Relaxed structures from a DFT study of gaseous SnCl(OEt); name: chloro(ethoxo)tin

They can include metastable forms and fragments. An ion may have rearranged or come apart. Learned potentials proposed many of the starting structures.

The neutral form of SnCl(OEt) (2 C, 1 Cl, 5 H, 1 O and 1 Sn atoms, singlet), relaxed in ωB97X-D3(BJ):
10
pbc="F F F"
Sn -2.195 -1.111 -1.156
Cl -0.251 -2.315 -1.801
C 0.608 0.133 1.019
C 0.077 0.73 -0.273
O -1.31 0.468 -0.424
H 0.529 -0.957 0.994
H 1.661 0.394 1.159
H 0.039 0.508 1.873
H 0.64 0.332 -1.124
H 0.202 1.818 -0.267

The cation of SnCl(OEt) (2 C, 1 Cl, 5 H, 1 O and 1 Sn atoms, charge +1, doublet), relaxed in ωB97X-D3(BJ):
10
pbc="F F F"
Sn 3.084 0.629 -0.398
Cl 2.204 2.688 0.113
C -1.226 -0.967 0.135
C -0.171 0.089 -0.115
O 1.105 -0.3 0.186
H -1.144 -1.369 1.145
H -1.112 -1.782 -0.583
H -2.215 -0.526 0.005
H -0.223 0.593 -1.093
H -0.303 0.945 0.605

The anion of SnCl(OEt) (2 C, 1 Cl, 5 H, 1 O and 1 Sn atoms, charge -1, doublet), relaxed in ωB97X-D3(BJ):
10
pbc="F F F"
Sn -2.182 -1.235 -0.88
Cl -0.136 -2.297 -1.89
C 0.561 0.122 1
C 0.072 0.76 -0.299
O -1.294 0.579 -0.509
H 0.42 -0.961 0.959
H 1.627 0.328 1.164
H -0.009 0.511 1.851
H 0.663 0.348 -1.131
H 0.279 1.844 -0.264
